Relaxed surfaces of Hf3SnO8 (P2)

Miller indices refer to the conventional cell with roughly a = 4.9 Å, b = 5.8 Å, c = 5.3 Å, beta = 90.4°. A slab's termination, or an adsorbate's site, needn't be the most stable one. Unless it was free, the lattice is the bulk crystal's, which may come from another functional.

A (010) slab (6 Hf, 16 O and 2 Sn atoms), relaxed in r2SCAN with the first 12 atoms held:
24
Lattice="4.8823 0 0 -0.0464 5.2168 0 0 0 25.2424" pbc="T T F"
O 3.796 0.887 10.359
O 1.04 4.33 10.359
Hf -0.023 2.608 10.754
Hf 2.441 0 11.571
O 1.317 1.696 12.014
O 3.518 3.521 12.014
O 3.531 0.913 13.228
O 1.305 4.304 13.228
Sn 2.418 2.608 13.59
Hf 0 0 14.434
O 1.112 1.717 14.87
O 3.724 3.5 14.87
O 3.616 1.139 7.503
O 1.22 4.077 7.503
Sn 2.418 2.608 8.043
Hf 0 0 8.642
O 1.119 1.648 9.165
O 3.717 3.569 9.165
O 3.774 0.947 16.046
O 1.062 4.27 16.046
Hf -0.023 2.608 16.615
Hf 2.441 0 17.107
O 1.234 1.475 17.721
O 3.602 3.741 17.721

A (10-1) slab (18 Hf, 48 O and 6 Sn atoms), relaxed in r2SCAN:
72
Lattice="7.1135 0 0 0 11.457 0 0 0 25.7416" pbc="T T F"
O 1.332 7.802 7.348
O 2.05 10.573 7.591
Hf 0.408 6.133 7.668
O 2.2 2.509 7.757
O 2.024 5.284 7.941
Sn 1.905 0.77 8.512
O 6.799 4.138 8.589
Hf 1.636 9.062 8.852
O 6.874 9.587 8.916
O 7.065 1.379 9.13
Hf 1.721 3.771 9.217
Hf 5.38 2.784 9.332
O 6.832 6.909 9.289
O 4.029 1.195 9.367
O 4.105 7.031 9.472
Hf 5.334 8.601 9.634
O 3.739 9.769 9.641
O 3.858 4.043 9.677
O 1.751 11.27 10.401
O 1.728 5.328 10.736
O 1.59 2.538 10.928
Hf 3.745 5.776 10.919
O 1.627 8.189 10.881
Hf 3.799 11.39 10.961
Sn 0.21 0.94 11.154
O 5.883 2.521 11.227
Sn 0.269 6.627 11.239
O 5.786 5.39 11.433
O 5.81 11.06 11.369
O 5.947 8.191 11.473
O 3.668 4.157 12.524
O 3.712 9.864 12.454
O 3.488 1.21 12.56
O 3.552 6.951 12.649
Hf 5.649 3.851 12.796
Hf 2.143 8.632 12.843
Hf 2.126 2.904 12.899
Hf 5.734 9.58 12.946
O 0.718 1.223 13.093
O 0.782 6.939 13.181
O 0.602 9.886 13.218
O 0.557 4.135 13.288
O 5.436 2.462 14.269
O 5.597 11.119 14.309
O 5.572 5.332 14.373
Sn 4 0.899 14.502
O 5.5 8.25 14.514
Sn 4.059 6.669 14.588
Hf 0.524 0.048 14.823
Hf 0.471 5.661 14.781
O 2.68 8.266 14.814
O 2.643 2.46 14.861
O 2.542 11.057 15.005
O 2.519 5.542 15.34
Hf 6.049 2.872 16.108
O 0.53 4.04 16.1
O 0.411 9.771 16.064
O 0.165 1.303 16.269
O 0.24 6.923 16.375
Hf 6.003 8.513 16.41
O 4.551 1.181 16.453
Hf 2.549 9.499 16.524
O 4.318 7.108 16.611
O 4.509 3.859 16.825
Hf 2.634 3.333 16.889
Sn 2.364 6.498 17.229
O 4.584 9.866 17.153
O 2.246 11.012 17.8
O 2.07 8.237 17.984
Hf 3.862 0.404 18.074
O 2.22 4.844 18.151
O 2.938 2.073 18.393

A (111) slab (12 Hf, 32 O and 4 Sn atoms), relaxed in r2SCAN with the first 20 atoms held:
48
Lattice="7.1768 0 0 3.3529 6.7387 0 0 0 26.5343" pbc="T T F"
O 4.945 5.886 11.04
Hf 5.265 2.661 11.547
Sn 6.941 6.007 11.532
O 8.938 5.512 11.644
O 6.849 3.915 11.915
Hf 1.676 3.356 11.977
Hf 3.353 6.724 11.977
O 3.681 3.549 12.506
O 1.39 1.486 12.694
O 5.786 1.296 13
O 6.693 6.273 13.534
O 3.837 6.048 13.896
O 8.769 4.017 14.057
Sn 3.588 4.138 14.549
Hf 1.912 0.792 14.564
O 5.585 3.643 14.66
O 3.496 2.046 14.932
Hf 5.5 1.487 14.994
Hf 7.177 4.855 14.994
O 7.505 1.68 15.523
O 2.929 3.301 7.598
O 5.045 1.052 7.944
O 7.254 3.051 7.888
O 1.779 0.601 8.449
Sn 6.927 1.199 8.535
Hf 8.667 4.291 8.527
O 3.059 5.826 8.729
Hf 3.465 1.825 8.803
Hf 5.011 5.276 9.099
O 7.02 5.437 9.424
O 4.778 3.372 9.684
O 1.979 3.133 10.017
O 6.734 1.402 10.538
O 3.851 1.168 10.852
O 8.522 6.385 15.716
O 5.741 6.174 16.019
O 3.301 4.475 16.496
O 7.622 4.187 16.91
O 5.416 2.183 17.131
Sn 7.421 2.255 17.481
Hf 8.965 5.763 17.752
O 2.176 1.818 17.906
Hf 3.768 3.303 18.008
Hf 5.529 6.339 18.002
O 7.279 0.277 18.106
O 7.384 6.583 18.581
O 5.143 4.554 18.709
O 2.384 4.359 18.955

A (11-1) slab (12 Hf, 32 O and 4 Sn atoms), relaxed in r2SCAN with the first 20 atoms held:
48
Lattice="7.1135 0 0 -3.3192 6.7554 0 0 0 26.58" pbc="T T F"
O 0.088 0.645 11.004
Hf 5.216 0.774 11.545
Sn 3.557 4.127 11.53
O 3.231 0.231 11.667
O 2.015 5.399 11.911
Hf 1.66 1.466 11.978
Hf 0 4.843 11.977
O -2.015 5.027 12.506
O 0.249 2.966 12.705
O 3.07 2.777 13.008
O 5.458 0.992 13.572
O 1.18 0.794 13.889
O 0.088 5.503 14.04
Sn -0.238 2.23 14.566
Hf -1.897 5.631 14.581
O 3.231 5.089 14.703
O 5.334 3.501 14.947
Hf 3.319 2.946 15.014
Hf 1.66 6.324 15.014
O 1.304 3.129 15.543
O 1.34 4.677 7.792
O -1.656 5.283 7.842
O 3.707 2.727 7.936
O -0.125 2.116 8.409
Hf 1.851 2.937 8.606
Sn 0.139 6.024 8.631
Hf 5.317 3.428 8.804
O 2.074 0.765 8.975
Hf -3.163 6.755 9.004
O 5.142 0.182 9.383
O 3.868 4.869 9.713
O -0.337 4.623 10.024
O 2.019 2.978 10.594
O 4.901 2.664 10.756
O 3.581 1.083 15.774
O 6.441 0.863 16.016
O -1.62 5.876 16.535
O 1.269 5.654 16.882
O 3.395 3.605 17.097
Hf 1.383 3.717 17.498
Sn 3.187 0.407 17.75
O -0.528 3.131 17.867
Hf 6.608 0.98 18.004
Hf -2.066 4.656 18.03
O 1.58 1.661 18.107
O 4.757 1.246 18.595
O 3.707 5.93 18.736
O -0.534 5.6 18.915

A (021) slab (15 Hf, 40 O and 5 Sn atoms), relaxed in r2SCAN with the first 24 atoms held:
60
Lattice="4.8823 0 0 -0.0927 11.9027 0 0 0 26.8863" pbc="T T F"
Hf -0.023 4.066 11.186
Sn 2.372 10.031 11.161
O 1.04 5.765 11.668
O 1.259 11.691 11.66
O 1.317 2.66 11.851
O 1.066 8.633 11.854
O 3.531 1.389 12.539
O 3.75 7.32 12.521
O 3.518 4.259 12.729
O 3.677 10.196 12.713
Hf 0 0.008 13.157
Hf 2.395 5.959 13.157
Sn 2.418 2.701 13.672
Hf 4.813 8.639 13.697
O 1.305 4.361 14.171
O 0.993 10.338 14.179
O 1.112 1.303 14.365
O 1.271 7.232 14.362
O 3.484 5.962 15.05
O 3.704 11.893 15.032
O 3.724 2.867 15.223
O 3.472 8.832 15.24
Hf 4.836 4.581 15.667
Hf 2.348 10.532 15.668
O 4.145 0.994 7.49
O 3.225 6.956 7.545
O 3.836 9.985 7.549
O 3.373 4 7.578
Hf 4.687 2.717 8.232
Hf 2.59 8.665 8.252
Sn 2.484 5.449 8.622
Hf 4.707 11.404 8.637
O 1.179 1.191 9.132
O 1.233 7.091 9.124
O 1.057 4.118 9.245
O 1.317 10.037 9.253
O 3.796 2.695 10.026
O 3.494 8.672 10.049
O 3.709 5.609 10.231
O 3.491 11.576 10.208
Hf 2.386 1.346 10.676
Hf 0.001 7.291 10.667
Hf 4.821 1.337 16.219
Sn 2.416 7.31 16.192
O 1.069 3.018 16.686
O 1.231 8.939 16.677
O 1.061 5.929 16.832
O 1.225 11.847 16.783
O 3.791 4.504 17.614
O 3.618 7.43 17.748
O 3.395 10.502 17.651
O 3.601 1.475 17.763
Hf 2.274 3.216 18.263
Hf 0.043 9.165 18.271
Sn 2.305 0 18.595
Hf 0.101 5.937 18.603
O 1.355 4.592 19.319
O 1.011 10.524 19.312
O 1.678 1.674 19.396
O 0.615 7.644 19.396
